Relaxed structures from a DFT study of an adatom of In on free-standing monolayer 1T-HfS2

They can include metastable forms and reference structures, such as a clean host or a free molecule. Learned potentials proposed many of the starting structures, and made any amorphous part.

A slab (Hf36InS72, charge +2, net moment 1 μB), relaxed in HSE06:
109
Lattice="21.8967 0 0 -10.9484 18.9631 0 0 0 19" pbc="T T F"
S 1.837 1.073 6.944
S 16.411 1.073 6.946
S 20.073 1.055 6.914
S 7.309 16.836 6.942
S 10.939 16.836 6.941
S 5.479 1.065 6.967
S 9.126 1.063 6.971
S 12.771 1.064 6.97
S 0.022 4.216 6.95
S 3.66 4.221 6.98
S 7.301 4.219 6.989
S 10.95 4.219 6.99
S 14.589 4.22 6.981
S 18.227 4.216 6.951
S -1.824 7.37 6.965
S 1.836 7.371 6.976
S 5.479 7.371 6.991
S 9.125 7.372 6.997
S 12.771 7.37 6.992
S 16.414 7.37 6.977
S -3.652 10.529 6.963
S 0.004 10.529 6.964
S 3.657 10.528 6.976
S 7.303 10.528 6.988
S 10.946 10.528 6.988
S 14.593 10.527 6.975
S -5.476 13.69 6.957
S -1.823 13.693 6.955
S 1.829 13.691 6.959
S 5.481 13.685 6.968
S 9.124 13.681 6.974
S 12.768 13.684 6.966
S -7.301 16.857 6.951
S -3.648 16.86 6.955
S 0.002 16.86 6.956
S 3.653 16.858 6.955
Hf -1.824 3.183 8.313
Hf -10.927 18.949 8.305
Hf 7.279 18.95 8.307
Hf 1.861 3.181 8.389
Hf 5.49 3.162 8.421
Hf 9.125 3.162 8.419
Hf 12.759 3.162 8.423
Hf 16.389 3.18 8.392
Hf -3.653 6.336 8.398
Hf 0.005 6.336 8.396
Hf 3.658 6.334 8.426
Hf 7.302 6.323 8.433
Hf 10.946 6.323 8.433
Hf 14.591 6.334 8.427
Hf -5.474 9.486 8.404
Hf -1.824 9.488 8.394
Hf 1.826 9.487 8.404
Hf 5.476 9.481 8.421
Hf 9.124 9.478 8.43
Hf 12.773 9.481 8.421
Hf -7.294 12.638 8.396
Hf -3.647 12.642 8.389
Hf -0.001 12.642 8.391
Hf 3.646 12.639 8.399
Hf 7.292 12.628 8.418
Hf 10.956 12.628 8.417
Hf -9.112 15.791 8.383
Hf -5.468 15.799 8.381
Hf -1.824 15.8 8.386
Hf 1.82 15.799 8.385
Hf 5.464 15.791 8.386
Hf 9.124 15.76 8.383
Hf -7.284 18.959 8.384
Hf -3.644 18.961 8.394
Hf -0.004 18.961 8.397
Hf 3.635 18.959 8.388
S -0.025 2.09 9.81
S 3.639 2.1 9.834
S 7.299 2.098 9.847
S 10.948 2.098 9.849
S 14.608 2.101 9.837
S 18.273 2.091 9.811
S -1.824 5.241 9.811
S 1.816 5.26 9.84
S 16.432 5.261 9.841
S -3.645 8.426 9.835
S -0.004 8.425 9.834
S -5.471 11.594 9.832
S -1.825 11.591 9.827
S 1.821 11.594 9.834
S 5.468 11.595 9.848
S 12.78 11.596 9.847
S -7.3 14.757 9.823
S -3.651 14.753 9.821
S 0.001 14.753 9.822
S 3.651 14.757 9.826
S 7.3 14.763 9.831
S 10.948 14.763 9.83
S -9.144 17.922 9.8
S -5.48 17.908 9.823
S -1.825 17.906 9.828
S 1.83 17.908 9.826
S 5.497 17.922 9.802
S 9.124 17.94 9.806
S 5.471 5.264 9.859
S 9.124 5.263 9.863
S 12.777 5.265 9.86
S 3.643 8.434 9.853
S 7.296 8.432 9.863
S 10.952 8.432 9.863
S 14.604 8.434 9.853
S 9.124 11.596 9.854
In 20.08 1.054 12.086

A slab (Hf36InS72, charge +1), relaxed in HSE06:
109
Lattice="21.8967 0 0 -10.9484 18.9631 0 0 0 19" pbc="T T F"
S 1.864 1.076 6.954
S 5.496 1.072 7.039
S 16.401 1.072 7.036
S 20.034 1.076 6.953
S 0.001 4.21 7.022
S 3.676 4.224 7.038
S 18.221 4.224 7.036
S -1.832 7.372 7.041
S 1.833 7.372 7.042
S -3.657 10.531 7.049
S 0 10.533 7.039
S 3.658 10.53 7.048
S -5.48 13.69 7.042
S -1.827 13.697 7.039
S 1.826 13.697 7.038
S 5.481 13.69 7.04
S 9.129 13.668 7.036
S 12.769 13.668 7.037
S 10.949 16.812 6.953
S -7.302 16.859 7.023
S -3.648 16.865 7.043
S 0 16.866 7.048
S 3.648 16.864 7.04
S 7.303 16.858 7.02
S 9.127 1.065 7.068
S 12.769 1.065 7.066
S 7.31 4.22 7.078
S 10.948 4.22 7.089
S 14.587 4.22 7.076
S 5.487 7.372 7.067
S 9.129 7.371 7.089
S 12.768 7.372 7.088
S 16.41 7.372 7.066
S 7.307 10.525 7.066
S 10.949 10.523 7.076
S 14.59 10.526 7.067
Hf 0 0 8.228
Hf 3.685 0.013 8.423
Hf 18.212 0.013 8.42
Hf 1.854 3.185 8.422
Hf 20.043 3.185 8.421
Hf 9.117 15.766 8.42
Hf 12.78 15.766 8.422
Hf 7.314 -0.001 8.488
Hf 10.948 0 8.494
Hf 14.583 -0.001 8.485
Hf 5.494 3.172 8.499
Hf 9.13 3.164 8.518
Hf 12.767 3.164 8.517
Hf 16.403 3.172 8.496
Hf -3.656 6.335 8.486
Hf 0 6.331 8.46
Hf 3.656 6.335 8.487
Hf 7.305 6.325 8.518
Hf 10.948 6.321 8.53
Hf 14.592 6.325 8.517
Hf -5.474 9.482 8.494
Hf -1.824 9.486 8.472
Hf 1.824 9.486 8.471
Hf 5.474 9.482 8.494
Hf 9.123 9.475 8.517
Hf 12.774 9.475 8.517
Hf -7.29 12.63 8.487
Hf -3.645 12.641 8.472
Hf 0 12.642 8.469
Hf 3.646 12.641 8.47
Hf 7.29 12.629 8.485
Hf 10.948 12.619 8.497
Hf -5.465 15.798 8.461
Hf -1.822 15.8 8.472
Hf 1.822 15.8 8.471
Hf 5.466 15.798 8.458
S 0 2.05 9.83
S -9.173 17.938 9.83
S 9.173 17.938 9.829
S 3.626 2.093 9.887
S 7.29 2.099 9.935
S 10.949 2.097 9.945
S 14.607 2.098 9.932
S 18.271 2.093 9.884
S -1.817 5.245 9.891
S 1.817 5.245 9.891
S 5.462 5.264 9.934
S 16.435 5.264 9.933
S -3.64 8.428 9.919
S 0 8.42 9.902
S 3.641 8.428 9.919
S 7.291 8.433 9.944
S 14.606 8.433 9.944
S -5.47 11.596 9.92
S -1.823 11.589 9.905
S 1.824 11.59 9.904
S 5.47 11.597 9.918
S 9.121 11.601 9.933
S 12.776 11.601 9.933
S 0.001 14.748 9.905
S -7.315 14.767 9.892
S -3.656 14.753 9.903
S 3.657 14.753 9.901
S 7.314 14.767 9.89
S 10.948 14.777 9.885
S -5.498 17.914 9.892
S -1.829 17.902 9.92
S 1.83 17.902 9.918
S 5.498 17.914 9.889
S 9.119 5.265 9.957
S 12.778 5.265 9.956
S 10.948 8.433 9.956
In 0 -0.001 12.047

A slab (Hf36InS72, charge +2, net moment 1 μB), relaxed in rev-vdW-DF2:
109
Lattice="21.7761 0 0 -10.888 18.8586 0 0 0 19" pbc="T T F"
S 1.85 1.068 6.888
S 19.927 1.068 6.887
S 0 4.19 6.948
S 10.889 16.723 6.888
S -7.259 16.763 6.949
S 7.26 16.764 6.947
S 5.468 1.066 6.966
S 9.078 1.059 6.996
S 12.697 1.059 6.996
S 16.309 1.066 6.965
S 3.657 4.202 6.966
S 7.271 4.198 7.005
S 10.888 4.197 7.016
S 14.506 4.198 7.004
S 18.12 4.203 6.965
S -1.823 7.333 6.971
S 1.823 7.333 6.972
S 5.457 7.332 6.996
S 9.079 7.331 7.016
S 12.697 7.331 7.016
S 16.319 7.333 6.996
S -3.637 10.472 6.98
S 0 10.475 6.971
S 3.637 10.472 6.98
S 7.266 10.466 6.996
S 10.888 10.463 7.004
S 14.51 10.467 6.996
S -5.449 13.613 6.972
S -1.816 13.621 6.971
S 1.816 13.621 6.971
S 5.449 13.613 6.971
S 9.077 13.591 6.965
S 12.7 13.591 6.966
S -3.626 16.771 6.972
S 0 16.772 6.98
S 3.625 16.771 6.97
Hf 0.001 0 8.194
Hf 3.661 0.01 8.365
Hf 7.273 -0.001 8.434
Hf 10.888 0 8.442
Hf 14.503 -0.001 8.432
Hf 18.115 0.01 8.364
Hf 1.84 3.166 8.366
Hf 5.461 3.153 8.442
Hf 16.315 3.153 8.441
Hf 19.936 3.166 8.364
Hf -3.635 6.299 8.433
Hf 0 6.297 8.406
Hf 3.635 6.299 8.433
Hf -5.444 9.429 8.442
Hf -1.814 9.433 8.42
Hf 1.814 9.433 8.42
Hf 5.444 9.429 8.442
Hf -7.25 12.561 8.433
Hf -3.625 12.571 8.421
Hf 0 12.572 8.419
Hf 3.625 12.571 8.42
Hf 7.251 12.561 8.432
Hf 10.888 12.552 8.441
Hf -5.435 15.71 8.406
Hf -1.811 15.713 8.42
Hf 1.811 15.713 8.42
Hf 5.435 15.71 8.404
Hf 9.066 15.682 8.365
Hf 12.71 15.683 8.366
Hf 9.079 3.146 8.464
Hf 12.697 3.146 8.463
Hf 7.264 6.29 8.464
Hf 10.888 6.286 8.476
Hf 14.513 6.29 8.463
Hf 9.073 9.423 8.463
Hf 12.703 9.423 8.463
S 0 2.047 9.797
S 3.605 2.081 9.847
S 18.171 2.081 9.846
S 10.888 14.696 9.847
S -9.115 17.835 9.797
S 9.115 17.835 9.796
S 7.249 2.087 9.897
S 10.889 2.086 9.908
S 14.527 2.087 9.895
S -1.806 5.216 9.854
S 1.806 5.216 9.854
S 5.432 5.235 9.897
S 9.069 5.236 9.919
S 12.707 5.236 9.918
S 16.344 5.234 9.896
S -3.621 8.381 9.884
S 0 8.373 9.868
S 3.621 8.381 9.884
S 7.251 8.386 9.908
S 10.888 8.387 9.918
S 14.525 8.386 9.908
S -5.44 11.532 9.884
S -1.814 11.525 9.872
S 1.814 11.525 9.872
S 5.44 11.533 9.884
S 9.071 11.537 9.895
S 12.705 11.537 9.896
S -7.274 14.686 9.854
S -3.637 14.672 9.868
S 0 14.667 9.872
S 3.637 14.672 9.867
S 7.274 14.686 9.853
S -5.467 17.815 9.854
S -1.819 17.804 9.884
S 1.82 17.804 9.884
S 5.467 17.815 9.853
In 0.001 0.001 12.113

A slab (Hf64InS128, charge +2, net moment 1 μB), relaxed in r2SCAN+rVV10:
193
Lattice="29.0665 0 0 -14.5333 25.1724 0 0 0 19" pbc="T T F"
S 1.89 1.091 7.229
S 27.177 1.091 7.229
S 14.533 22.99 7.229
S 5.513 1.088 7.376
S 23.553 1.088 7.376
S 0 4.188 7.365
S 3.699 4.231 7.376
S 25.367 4.23 7.376
S -1.83 7.348 7.417
S 1.83 7.348 7.417
S 0 10.492 7.438
S -9.085 19.914 7.417
S -5.447 19.926 7.437
S 5.448 19.927 7.437
S 9.085 19.913 7.416
S 12.719 19.853 7.376
S 16.348 19.854 7.376
S -10.907 23.078 7.365
S -7.255 23.084 7.417
S 7.254 23.084 7.416
S 10.906 23.078 7.365
S 9.106 1.069 7.466
S 12.723 1.066 7.497
S 16.343 1.065 7.496
S 19.96 1.069 7.465
S 7.302 4.216 7.47
S 10.914 4.208 7.516
S 14.533 4.207 7.53
S 18.153 4.209 7.516
S 21.765 4.216 7.47
S 9.101 7.348 7.516
S 12.724 7.346 7.543
S 16.344 7.345 7.543
S 19.965 7.347 7.516
S 5.479 7.352 7.466
S 23.588 7.352 7.465
S -3.648 10.489 7.458
S 3.648 10.489 7.458
S 7.284 10.486 7.497
S 10.911 10.482 7.531
S 14.533 10.48 7.543
S 18.156 10.482 7.53
S 21.782 10.486 7.496
S -5.461 13.628 7.471
S -1.821 13.632 7.453
S 1.821 13.633 7.453
S 5.462 13.629 7.472
S 9.094 13.621 7.496
S 12.721 13.617 7.515
S 16.346 13.617 7.516
S 19.972 13.621 7.496
S 14.533 16.741 7.47
S -7.273 16.768 7.457
S -3.637 16.779 7.452
S 0 16.782 7.45
S 3.638 16.779 7.453
S 7.273 16.768 7.458
S 10.906 16.752 7.465
S 18.16 16.752 7.466
S -1.816 19.933 7.453
S 1.816 19.933 7.452
S -3.625 23.087 7.458
S 0 23.088 7.471
S 3.625 23.087 7.458
Hf 0 0 8.36
Hf 3.731 0.04 8.715
Hf 25.335 0.04 8.714
Hf 1.9 3.211 8.715
Hf 27.166 3.211 8.715
Hf 12.702 21.921 8.714
Hf 16.364 21.921 8.715
Hf 0 6.319 8.823
Hf -9.061 22.013 8.823
Hf 9.061 22.013 8.821
Hf 10.919 0 8.912
Hf 14.533 0 8.929
Hf 18.147 0 8.911
Hf 5.507 3.179 8.875
Hf 9.111 3.156 8.934
Hf 19.955 3.156 8.933
Hf 23.56 3.179 8.875
Hf -3.654 6.336 8.867
Hf 3.654 6.337 8.867
Hf 7.289 6.312 8.934
Hf 21.778 6.312 8.933
Hf -5.46 9.456 8.911
Hf -1.817 9.457 8.868
Hf 1.817 9.458 8.868
Hf 5.46 9.456 8.913
Hf -7.266 12.587 8.929
Hf -3.633 12.593 8.897
Hf 0 12.596 8.886
Hf 3.633 12.593 8.896
Hf 7.266 12.586 8.93
Hf -9.074 15.716 8.912
Hf -5.444 15.73 8.896
Hf -1.815 15.733 8.885
Hf 1.816 15.734 8.886
Hf 5.445 15.73 8.897
Hf 9.074 15.716 8.912
Hf 12.711 15.704 8.933
Hf 16.355 15.704 8.934
Hf -10.873 18.839 8.867
Hf 10.873 18.839 8.867
Hf 14.533 18.814 8.874
Hf -7.251 18.87 8.868
Hf -3.625 18.875 8.886
Hf 0 18.878 8.886
Hf 3.625 18.875 8.884
Hf 7.252 18.87 8.868
Hf -5.434 22.017 8.868
Hf -1.811 22.023 8.896
Hf 1.811 22.023 8.897
Hf 5.434 22.017 8.868
Hf -7.219 25.169 8.867
Hf 7.219 25.169 8.867
Hf 12.725 3.151 8.96
Hf 16.342 3.151 8.958
Hf 10.912 6.3 8.969
Hf 14.534 6.296 8.986
Hf 18.156 6.299 8.971
Hf 9.091 9.445 8.96
Hf 12.719 9.438 8.986
Hf 16.348 9.438 8.985
Hf 19.976 9.445 8.958
Hf 10.899 12.577 8.959
Hf 14.533 12.573 8.968
Hf 18.167 12.576 8.96
S 0 2.012 10.093
S -12.791 24.166 10.093
S 12.791 24.166 10.093
S 3.594 2.075 10.209
S 25.472 2.075 10.209
S -1.81 5.195 10.239
S 1.81 5.195 10.239
S -10.939 21.008 10.239
S 10.939 21.008 10.238
S 14.533 21.022 10.209
S -9.13 24.142 10.239
S 9.13 24.142 10.238
S 7.247 2.085 10.324
S 21.82 2.085 10.324
S 5.429 5.233 10.325
S 23.638 5.233 10.324
S -3.618 8.38 10.323
S 0 8.362 10.291
S 3.617 8.38 10.323
S -1.811 11.526 10.322
S 1.812 11.526 10.322
S -3.63 14.686 10.332
S 0 14.682 10.325
S 3.63 14.686 10.332
S -9.084 17.849 10.323
S -5.457 17.841 10.322
S -1.818 17.831 10.325
S 1.819 17.832 10.324
S 5.457 17.841 10.322
S 9.085 17.849 10.323
S 12.715 17.854 10.324
S 16.351 17.854 10.324
S -7.292 20.991 10.291
S -3.646 20.978 10.322
S 0 20.973 10.332
S 3.646 20.978 10.322
S 7.292 20.992 10.291
S -5.467 24.115 10.323
S 5.467 24.115 10.323
S 10.893 2.084 10.374
S 14.534 2.085 10.388
S 18.174 2.084 10.373
S 9.073 5.238 10.383
S 12.712 5.237 10.41
S 16.354 5.236 10.411
S 19.995 5.237 10.382
S 7.252 8.391 10.374
S 10.892 8.391 10.411
S 14.534 8.391 10.425
S 18.176 8.391 10.411
S 21.816 8.391 10.373
S -5.438 11.538 10.352
S 5.438 11.538 10.353
S 9.073 11.544 10.388
S 12.713 11.545 10.41
S 16.354 11.545 10.41
S 19.995 11.543 10.388
S -7.26 14.694 10.352
S 7.26 14.694 10.353
S 10.892 14.697 10.373
S 14.533 14.696 10.382
S 18.175 14.697 10.374
S -1.822 24.113 10.352
S 1.822 24.113 10.352
In -0.001 0 11.771

A slab (Hf36InS72, charge +1), relaxed in rev-vdW-DF2:
109
Lattice="21.7761 0 0 -10.888 18.8586 0 0 0 19" pbc="T T F"
S 19.962 1.048 6.96
S 1.839 1.066 7.004
S 16.307 1.065 7.001
S 0.028 4.203 7.004
S 18.12 4.204 7.001
S -1.814 7.338 7.036
S 7.261 16.733 7.002
S 10.885 16.733 7.001
S -7.255 16.762 7.036
S 3.625 16.761 7.035
S 5.455 1.061 7.056
S 9.072 1.06 7.068
S 12.691 1.061 7.055
S 3.654 4.206 7.057
S 7.263 4.2 7.087
S 10.882 4.2 7.086
S 14.492 4.206 7.053
S 1.832 7.336 7.058
S 5.454 7.333 7.088
S 9.072 7.334 7.101
S 12.691 7.334 7.086
S 16.315 7.337 7.055
S -3.634 10.476 7.051
S 0.005 10.476 7.052
S 3.64 10.47 7.069
S 7.263 10.467 7.087
S 10.882 10.467 7.086
S 14.507 10.47 7.067
S -5.447 13.616 7.051
S -1.815 13.62 7.051
S 1.817 13.615 7.051
S 5.449 13.603 7.056
S 9.073 13.59 7.054
S 12.697 13.603 7.055
S -3.628 16.768 7.051
S -0.003 16.767 7.05
Hf -1.815 3.171 8.365
Hf -10.865 18.844 8.364
Hf 7.234 18.844 8.364
Hf 5.462 3.143 8.53
Hf 9.073 3.145 8.534
Hf 12.685 3.144 8.527
Hf 1.855 3.167 8.458
Hf 16.291 3.165 8.453
Hf -3.635 6.302 8.479
Hf 0.004 6.304 8.482
Hf 3.639 6.301 8.531
Hf 14.508 6.3 8.527
Hf -5.445 9.434 8.505
Hf -1.815 9.436 8.492
Hf 1.815 9.436 8.507
Hf 5.446 9.428 8.536
Hf 12.701 9.427 8.534
Hf -7.254 12.569 8.504
Hf -3.628 12.573 8.5
Hf -0.002 12.573 8.5
Hf 3.624 12.57 8.505
Hf 7.249 12.557 8.528
Hf 10.897 12.556 8.527
Hf -9.061 15.703 8.479
Hf -5.438 15.712 8.491
Hf -1.815 15.713 8.499
Hf 1.808 15.712 8.49
Hf 5.432 15.704 8.479
Hf 9.074 15.666 8.454
Hf -7.243 18.854 8.481
Hf -3.625 18.856 8.505
Hf -0.006 18.856 8.504
Hf 3.611 18.854 8.479
Hf 7.262 6.289 8.552
Hf 10.884 6.288 8.551
Hf 9.073 9.426 8.551
S -0.025 2.081 9.882
S 3.607 2.09 9.94
S 14.54 2.09 9.937
S 18.169 2.081 9.88
S -1.816 5.2 9.899
S 1.798 5.221 9.94
S 16.347 5.221 9.937
S -3.624 8.37 9.943
S -0.007 8.371 9.945
S -1.815 11.521 9.948
S -7.266 14.678 9.943
S -3.632 14.67 9.948
S 0.003 14.67 9.948
S 3.635 14.679 9.944
S 7.265 14.69 9.938
S 10.881 14.69 9.937
S -9.107 17.829 9.899
S -5.456 17.811 9.944
S 1.827 17.811 9.943
S 5.477 17.83 9.899
S 9.072 17.838 9.881
S 7.255 2.085 9.975
S 10.892 2.085 9.974
S 5.435 5.233 9.985
S 9.074 5.232 9.996
S 12.712 5.232 9.981
S 3.618 8.384 9.977
S 7.253 8.385 9.997
S 10.894 8.384 9.996
S 14.528 8.383 9.974
S -5.442 11.526 9.955
S 1.811 11.527 9.956
S 5.437 11.534 9.975
S 9.073 11.536 9.982
S 12.709 11.533 9.974
S -1.814 17.807 9.955
In 19.955 1.043 12.04

A slab (Hf64InS128, charge +1), relaxed in r2SCAN+rVV10:
193
Lattice="29.0665 0 0 -14.5333 25.1724 0 0 0 19" pbc="T T F"
S 27.245 1.046 7.015
S 1.839 1.065 7.051
S 5.466 1.06 7.11
S 9.094 1.059 7.143
S 19.967 1.057 7.134
S 23.588 1.063 7.068
S 0.025 4.207 7.051
S 3.66 4.211 7.103
S 7.28 4.205 7.148
S 21.771 4.207 7.118
S 25.402 4.205 7.057
S -1.818 7.348 7.089
S 1.834 7.35 7.109
S 5.465 7.348 7.148
S 23.597 7.346 7.112
S -3.639 10.491 7.112
S 0.007 10.493 7.115
S 3.647 10.492 7.142
S 21.786 10.487 7.135
S -5.456 13.634 7.124
S -1.814 13.637 7.122
S 1.825 13.637 7.137
S 19.973 13.629 7.143
S -7.271 16.777 7.124
S -3.632 16.782 7.124
S 0.006 16.784 7.134
S 3.64 16.78 7.149
S 18.159 16.77 7.135
S -9.084 19.922 7.112
S -5.447 19.929 7.122
S -1.812 19.932 7.135
S 1.82 19.93 7.144
S 5.45 19.923 7.143
S 9.082 19.91 7.134
S 12.712 19.898 7.117
S 16.344 19.909 7.112
S 10.898 23.043 7.068
S 14.526 23.043 7.057
S -10.896 23.071 7.089
S -7.259 23.078 7.115
S -3.627 23.081 7.138
S 0.002 23.081 7.149
S 3.629 23.078 7.143
S 7.258 23.07 7.116
S 12.72 1.058 7.162
S 16.345 1.057 7.16
S 10.907 4.204 7.172
S 14.531 4.202 7.178
S 18.155 4.201 7.163
S 9.092 7.347 7.178
S 12.718 7.345 7.189
S 16.342 7.343 7.181
S 19.968 7.343 7.152
S 7.278 10.49 7.172
S 10.903 10.487 7.189
S 14.528 10.486 7.186
S 18.155 10.485 7.165
S 5.46 13.634 7.161
S 9.088 13.63 7.178
S 12.714 13.628 7.181
S 16.341 13.626 7.165
S 7.271 16.773 7.159
S 10.899 16.768 7.162
S 14.526 16.767 7.152
Hf -1.817 3.177 8.403
Hf -14.508 25.157 8.403
Hf 10.873 25.157 8.414
Hf 1.861 3.172 8.49
Hf 23.572 3.172 8.504
Hf -3.639 6.312 8.52
Hf 0.005 6.312 8.517
Hf -1.817 9.451 8.536
Hf -12.703 22.011 8.52
Hf -9.074 22.02 8.537
Hf 9.07 22.011 8.543
Hf 12.717 21.974 8.504
Hf -10.881 25.168 8.517
Hf 7.247 25.168 8.543
Hf 10.903 -0.001 8.586
Hf 14.53 -0.001 8.596
Hf 5.472 3.148 8.566
Hf 9.092 3.148 8.594
Hf 12.716 3.147 8.613
Hf 16.34 3.148 8.608
Hf 19.96 3.148 8.586
Hf 3.646 6.312 8.566
Hf 7.275 6.298 8.601
Hf 10.902 6.295 8.622
Hf 14.53 6.295 8.626
Hf 18.158 6.298 8.609
Hf 21.787 6.312 8.574
Hf 5.456 9.446 8.593
Hf 9.086 9.441 8.622
Hf 12.716 9.439 8.631
Hf 16.346 9.441 8.62
Hf 19.977 9.446 8.59
Hf -5.453 9.45 8.553
Hf 1.82 9.45 8.555
Hf -7.268 12.59 8.57
Hf -3.634 12.592 8.554
Hf 0 12.592 8.561
Hf 3.634 12.59 8.585
Hf 7.267 12.586 8.612
Hf 10.9 12.582 8.625
Hf 14.532 12.583 8.62
Hf 18.166 12.586 8.598
Hf -9.081 15.73 8.57
Hf -5.449 15.733 8.559
Hf -1.817 15.735 8.562
Hf 1.815 15.733 8.577
Hf 5.447 15.73 8.596
Hf 9.08 15.724 8.608
Hf 12.716 15.723 8.609
Hf 16.353 15.723 8.589
Hf -10.892 18.871 8.554
Hf -7.262 18.876 8.554
Hf -3.632 18.878 8.562
Hf -0.002 18.878 8.574
Hf 3.628 18.876 8.583
Hf 7.259 18.871 8.582
Hf 10.89 18.858 8.586
Hf 14.543 18.858 8.574
Hf -5.445 22.023 8.561
Hf -1.817 22.024 8.577
Hf 1.811 22.023 8.584
Hf 5.44 22.02 8.569
Hf -7.256 25.17 8.556
Hf 3.622 25.17 8.582
S -0.024 2.084 9.908
S 25.462 2.085 9.916
S -1.815 5.206 9.924
S -12.75 24.144 9.924
S 9.121 24.145 9.945
S 12.72 24.155 9.916
S 3.609 2.093 9.961
S 7.255 2.088 10.011
S 10.893 2.09 10.036
S 14.534 2.091 10.044
S 18.176 2.092 10.031
S 21.826 2.097 9.982
S 1.801 5.226 9.961
S 5.436 5.236 10.011
S 9.075 5.237 10.043
S 19.997 5.241 10.024
S 23.634 5.229 9.97
S -3.626 8.377 9.975
S -0.008 8.375 9.974
S 3.619 8.386 10.01
S 7.256 8.388 10.043
S 18.177 8.392 10.044
S 21.813 8.39 10.011
S -5.443 11.534 9.997
S -1.819 11.527 9.988
S 1.807 11.53 10.005
S 5.439 11.535 10.035
S 16.358 11.542 10.05
S 19.994 11.54 10.024
S -7.262 14.686 10.005
S -3.634 14.681 9.996
S -0.006 14.68 10.004
S 3.626 14.683 10.024
S 7.261 14.688 10.044
S 14.54 14.692 10.044
S 18.174 14.691 10.024
S -9.083 17.838 9.997
S -5.453 17.831 9.996
S -1.821 17.828 10.004
S 1.813 17.83 10.016
S 5.45 17.836 10.026
S 9.083 17.841 10.031
S 12.721 17.844 10.024
S 16.356 17.842 10.011
S -10.909 20.99 9.975
S -7.276 20.98 9.988
S -3.64 20.974 10.005
S -0.002 20.974 10.017
S 3.639 20.98 10.017
S 7.279 20.99 10.003
S 10.912 21 9.981
S 14.529 21 9.97
S -9.101 24.125 9.975
S -5.461 24.119 10.006
S -1.821 24.117 10.025
S 1.822 24.12 10.026
S 5.468 24.127 10.004
S 12.715 5.239 10.058
S 16.356 5.24 10.052
S 10.896 8.389 10.063
S 14.537 8.391 10.064
S 9.078 11.539 10.057
S 12.718 11.541 10.064
S 10.899 14.691 10.052
In 27.257 1.053 11.985

A slab (Hf36InS72, net moment 1 μB), relaxed in rev-vdW-DF2:
109
Lattice="21.7761 0 0 -10.888 18.8586 0 0 0 19" pbc="T T F"
S 19.961 1.048 6.999
S 1.842 1.064 7.036
S 16.305 1.064 7.036
S 0.027 4.207 7.036
S 18.119 4.207 7.035
S 7.259 16.733 7.036
S 10.887 16.732 7.035
S 5.457 1.061 7.1
S 9.073 1.059 7.111
S 12.689 1.061 7.099
S 3.658 4.208 7.089
S 7.264 4.201 7.127
S 10.882 4.201 7.125
S 14.489 4.208 7.089
S -1.815 7.34 7.078
S 1.832 7.34 7.1
S 5.455 7.335 7.127
S 9.073 7.335 7.143
S 12.691 7.335 7.126
S 16.315 7.34 7.099
S -3.634 10.478 7.097
S 0.005 10.478 7.097
S 3.638 10.472 7.111
S 7.263 10.468 7.126
S 10.882 10.468 7.126
S 14.508 10.472 7.11
S -5.446 13.616 7.097
S -1.815 13.621 7.101
S 1.816 13.616 7.097
S 5.448 13.603 7.099
S 9.073 13.588 7.089
S 12.698 13.603 7.1
S -7.255 16.761 7.078
S -3.627 16.768 7.097
S -0.003 16.768 7.097
S 3.624 16.761 7.076
Hf -1.815 3.172 8.402
Hf -10.864 18.845 8.401
Hf 7.234 18.845 8.402
Hf 1.858 3.169 8.489
Hf 16.29 3.168 8.49
Hf -3.634 6.301 8.523
Hf 0.004 6.301 8.523
Hf -1.815 9.435 8.539
Hf -3.629 12.574 8.55
Hf -9.064 15.705 8.523
Hf -5.44 15.714 8.539
Hf -1.815 15.714 8.55
Hf 1.811 15.714 8.539
Hf 5.434 15.706 8.522
Hf 9.073 15.667 8.489
Hf -7.245 18.856 8.523
Hf 3.615 18.856 8.522
Hf 7.263 -0.002 8.553
Hf 10.883 -0.002 8.552
Hf 5.461 3.144 8.571
Hf 9.074 3.146 8.577
Hf 12.686 3.144 8.569
Hf 3.637 6.302 8.57
Hf 7.262 6.289 8.593
Hf 10.885 6.289 8.592
Hf 14.509 6.301 8.569
Hf -5.444 9.435 8.552
Hf 1.814 9.435 8.553
Hf 5.445 9.429 8.578
Hf 9.073 9.426 8.592
Hf 12.701 9.429 8.577
Hf -7.255 12.57 8.552
Hf -0.002 12.574 8.55
Hf 3.625 12.57 8.552
Hf 7.25 12.559 8.569
Hf 10.896 12.559 8.57
S -0.022 2.083 9.92
S 18.168 2.084 9.919
S -1.815 5.198 9.94
S -9.109 17.832 9.94
S 5.479 17.832 9.939
S 9.073 17.837 9.919
S 3.605 2.093 9.981
S 7.254 2.087 10.023
S 10.893 2.087 10.021
S 14.541 2.093 9.981
S 1.799 5.22 9.981
S 5.434 5.234 10.024
S 9.074 5.233 10.041
S 12.712 5.234 10.023
S 16.347 5.22 9.981
S -3.624 8.369 9.993
S -0.006 8.369 9.993
S 3.619 8.383 10.022
S 7.253 8.385 10.041
S 10.893 8.385 10.041
S 14.527 8.383 10.021
S -5.442 11.527 10.003
S -1.815 11.521 9.999
S 1.812 11.527 10.004
S 5.438 11.534 10.021
S 9.073 11.537 10.024
S 12.708 11.534 10.022
S -7.268 14.68 9.993
S -3.633 14.671 9.999
S 0.004 14.671 10
S 3.638 14.68 9.992
S 7.267 14.691 9.981
S 10.879 14.691 9.981
S -5.459 17.813 9.993
S -1.815 17.809 10.003
S 1.829 17.813 9.992
In 19.965 1.049 12.001
